Relaxed point defects in LaAsCa4Se4 (I4/m)

Each is one defect in a periodic cell, named by the atoms that it adds and removes. Nearby atoms may have rearranged, and its site needn't be the most stable one. Unless it was free, the lattice is the bulk crystal's, which may come from another functional.

One Se vacancy (As6Ca24La6Se23), relaxed in r2SCAN+rVV10:
59
Lattice="0 -9.4564 -5.9794 -9.4564 9.4564 0 0 18.9128 -5.9794" pbc="T T T"
Ca -0.938 2.799 -8.966
Se -1.853 5.664 -8.969
Se -5.662 7.605 -8.969
Ca -2.797 8.522 -8.972
Ca -6.656 10.391 -8.969
Se -3.792 11.309 -8.969
Ca -0.934 12.258 -8.97
Se -7.606 13.247 -8.968
La -4.729 14.185 -8.969
Se -1.851 15.121 -8.969
Ca -8.518 16.113 -8.97
Se -5.662 17.065 -8.972
As -9.445 18.916 -8.977
Ca -6.65 19.851 -8.985
Se -0.936 -6.584 -5.981
As -4.732 -4.72 -5.979
Ca -1.93 -3.792 -5.979
Ca -5.669 -1.917 -5.979
Se -2.885 -0.931 -5.977
La -9.437 0.005 -5.98
La -0.003 0 -5.978
Ca -3.832 1.91 -5.979
Se -0.955 2.868 -5.979
Ca -7.536 3.784 -5.98
As -4.741 4.713 -5.978
Ca -1.931 5.658 -5.98
Se -8.523 6.576 -5.98
Ca -5.668 7.527 -5.978
Se -2.878 8.517 -5.983
La 0 9.456 -5.981
Se -6.583 10.391 -5.97
Ca -3.796 11.382 -5.979
Se -0.938 12.332 -5.978
Ca -7.535 13.246 -5.979
As -4.73 14.186 -5.979
Ca -1.928 15.122 -5.979
Se -8.522 16.035 -5.98
Ca -5.661 16.988 -5.981
Se -2.858 17.986 -5.979
Se -6.58 19.849 -5.988
Ca -3.794 20.841 -5.98
Ca -7.531 22.705 -5.98
Se -8.519 25.499 -5.98
Ca -2.798 -0.935 -2.987
Se -3.799 1.85 -2.997
Ca -0.936 2.8 -2.991
Se -7.604 3.789 -2.993
La -4.73 4.729 -2.989
Se -1.854 5.664 -2.99
Ca -8.519 6.656 -2.99
Se -5.665 7.608 -2.986
Ca -2.802 8.52 -2.99
As -9.447 9.459 -2.981
As -0.001 9.455 -2.99
Ca -6.652 10.394 -2.974
Se -3.799 11.305 -2.983
Se -7.605 13.246 -2.988
La -4.731 14.184 -2.99
Ca -8.522 16.112 -2.989
